Relaxed structures from a DFT study of interstitial O in a stack of amorphous SiO2 between Mo(110) electrodes with 1.8 more O per nm²

They can include metastable forms and reference structures, such as a clean host or a free molecule. Learned potentials proposed many of the starting structures, and made any amorphous part.

A periodic cell (Mo80O89Si42, net moment 1 μB), relaxed in HSE06:
211
Lattice="10.3305 0 0 -0.961 10.8722 0 0.6395 -0.0669 28.3016" pbc="T T T"
Mo 0.223 2.43 0.023
Mo -0.454 10.643 0.041
Mo 8.156 0.428 0.126
Mo 2.966 1.733 0.105
Mo 7.995 3.091 0.055
Mo 5.331 3.768 0.068
Mo 2.759 4.288 0.088
Mo 7.74 5.882 0.094
Mo 5.115 6.431 0.053
Mo 2.425 7.173 0.062
Mo -0.078 7.776 0.105
Mo 7.347 8.549 0.06
Mo 2.09 9.862 0.183
Mo 3.423 10.841 2.141
Mo 1.658 0.704 2.242
Mo 9.366 1.363 2.183
Mo 6.727 2.081 2.207
Mo 4.142 2.704 2.232
Mo 1.441 3.408 2.192
Mo 9.139 4.087 2.204
Mo 6.513 4.765 2.21
Mo 3.869 5.448 2.165
Mo 1.214 6.112 2.235
Mo 8.9 6.782 2.176
Mo 6.222 7.49 2.168
Mo 3.623 8.148 2.204
Mo 0.976 8.856 2.219
Mo 8.672 9.504 2.168
Mo 6.017 10.238 2.183
Mo 8.175 0.359 4.394
Mo 5.553 1.026 4.421
Mo 2.903 1.69 4.391
Mo 0.238 2.41 4.444
Mo 7.957 3.06 4.404
Mo 5.299 3.752 4.414
Mo 2.66 4.415 4.41
Mo 0.012 5.12 4.43
Mo 7.699 5.779 4.408
Mo 5.042 6.47 4.414
Mo 2.416 7.142 4.409
Mo -0.225 7.822 4.424
Mo 7.458 8.509 4.396
Mo 4.81 9.186 4.385
Mo 2.178 9.865 4.422
Mo -0.474 10.559 4.415
Mo 6.243 7.489 6.548
Mo 4.362 0.019 6.557
Mo 6.715 2.053 6.639
Mo 4.058 2.724 6.648
Mo 1.459 3.403 6.616
Mo 6.495 4.732 6.61
Mo 3.818 5.455 6.601
Mo 8.88 6.835 6.635
Mo 0.963 8.826 6.603
Mo 8.646 9.532 6.633
Mo 6.031 10.173 6.633
Mo 1.671 0.687 6.656
Mo 9.372 1.389 6.653
Mo 9.116 4.096 6.675
Mo 1.208 6.11 6.683
Mo 3.596 8.158 6.654
Mo 5.09 6.426 8.649
Mo 5.523 0.949 8.67
Mo 2.95 1.61 8.717
Mo -0.069 5.026 8.73
Mo 7.638 5.96 8.718
Mo 4.789 9.263 8.704
Mo 2.148 9.833 8.733
Mo 8.207 0.505 8.753
Mo 0.178 2.524 8.844
Mo 2.485 7.194 8.847
Mo -0.23 7.953 8.77
Mo -0.425 10.436 8.783
Mo 7.841 2.967 8.861
Mo 5.206 3.916 8.867
Mo 2.616 4.3 8.902
Mo 7.395 8.463 8.899
O 1.84 2.715 9.947
O 9.812 0.75 10.242
O 9.116 5.954 10.236
O 4.055 6.942 10.409
O 6.585 3.437 10.464
Si 4.248 5.343 10.847
O 7.091 8.622 10.762
Si 1.298 9.099 10.848
O 0.433 7.652 10.966
O 2.687 4.976 11.269
Si 9.707 6.553 11.652
Si 9.82 0.722 11.901
Si 6.564 4.04 11.988
O 5.291 5.037 12.091
O 0.305 5.406 12.33
Si 7.62 8.735 12.287
O 0.969 0.927 12.42
O 8.969 1.978 12.431
O 8.1 4.571 12.356
O 1.472 9.51 12.373
O 8.392 10.151 12.405
O 8.643 7.45 12.494
Si 1.786 4.769 12.616
O 1.873 3.211 13.001
O 3.95 9.956 13.021
O 6.706 2.906 13.168
Si 8.338 3.196 13.29
O 6.397 8.83 13.313
Si 1.729 1.708 13.606
Si 2.417 10.05 13.59
O 2.444 5.587 13.799
O 3.02 0.774 13.853
Si 5.114 9.488 14.068
O 9.146 3.469 14.644
O 6.435 -0.004 14.857
O 2.2 9.124 14.853
O 0.878 1.89 14.977
O 4.526 8.373 15.027
Si 2.342 5.366 15.413
O 5.453 2.497 15.474
Si 10.399 3.125 15.677
O 1.046 4.416 15.775
O 3.709 4.565 15.778
Si 6.275 1.165 15.939
O 2.151 6.854 15.949
Si 3.178 8.189 15.989
O 7.782 1.552 16.355
Si 4.967 3.765 16.381
O 6.278 4.705 16.609
O 6.74 7.392 16.632
O 4.232 7.248 17.046
O 9.853 2.667 17.148
O 2.878 9.298 17.181
O 5.565 0.714 17.318
Si 6.698 6 17.503
Si 8.731 1.571 17.652
O 4.451 3.113 17.776
O 0.386 9.941 17.766
O 9.359 0.12 17.935
O 8.247 6.01 18.056
Si 1.936 10.1 18.155
O 3.198 0.822 18.291
Si 4.602 1.596 18.288
Si 4.305 6.911 18.58
Si 9.417 10.02 18.7
O 5.654 6.002 18.758
O 8.81 8.53 18.85
O 7.882 1.868 19.03
O 2.947 6.167 19.101
Si 9.025 6.951 19.135
O 0.281 6.622 19.231
O 4.591 8.225 19.466
O 2.108 9.509 19.639
O 5.314 1.656 19.741
Si 1.653 6.306 20.049
Si 6.823 1.197 20.082
O 5.873 10.449 20.121
O 9.791 10.652 20.167
O 8.328 6.66 20.569
Si 5.161 9.101 20.658
O 1.406 4.92 20.851
Si 2.317 9.013 21.132
O 2 7.426 21.17
O 6.326 8.302 21.444
O 7.141 1.682 21.592
O 3.844 9.364 21.607
Si 7.301 7.046 21.721
Si -0.206 10.504 21.742
O 1.173 9.715 22.035
O 6.403 5.785 22.149
Si 1.247 4.345 22.327
O 10.241 3.421 22.436
O 8.806 9.776 22.354
O 0.956 1.024 22.543
O 2.488 3.339 22.715
O 8.133 7.4 23.071
Si 7.393 1.536 23.155
Si 10.324 2.054 23.312
O 4.87 4.189 23.296
O 1.219 5.535 23.434
O 8.941 1.242 23.472
Si 5.756 5.493 23.58
Si 8.332 8.894 23.602
O 7.168 2.961 23.844
O 6.461 0.452 23.92
Si 3.564 3.496 23.896
O 4.838 6.686 24.141
O 7.017 9.322 24.451
O 9.597 8.91 24.622
O 4.011 2.202 24.766
O 0.446 2.532 24.809
O 6.85 5.262 24.783
O 4.322 9.099 24.788
Si 5.637 10.056 24.913
O 2.964 4.494 25.018
Si 1.789 5.598 24.962
Si 7.206 3.756 25.215
O 2.457 7.095 25.159
Si 4.03 7.563 25.207
O 0.474 5.049 25.845
O 8.61 3.573 26.022
Si 10.32 3.423 26.111
O 6.007 3.192 26.18
Si 9.713 8.895 26.186
Si 4.515 2.337 26.329
O 5.703 10.437 26.503
O 4.598 7.432 26.78
O 0.856 9.195 26.802
O 9.223 7.495 26.917
O 8.799 10.017 26.983
O 2.477 5.531 27.241
Mo 5.518 9.076 28.144
Mo 6.146 0.84 28.252
Mo 0.765 5.047 28.252
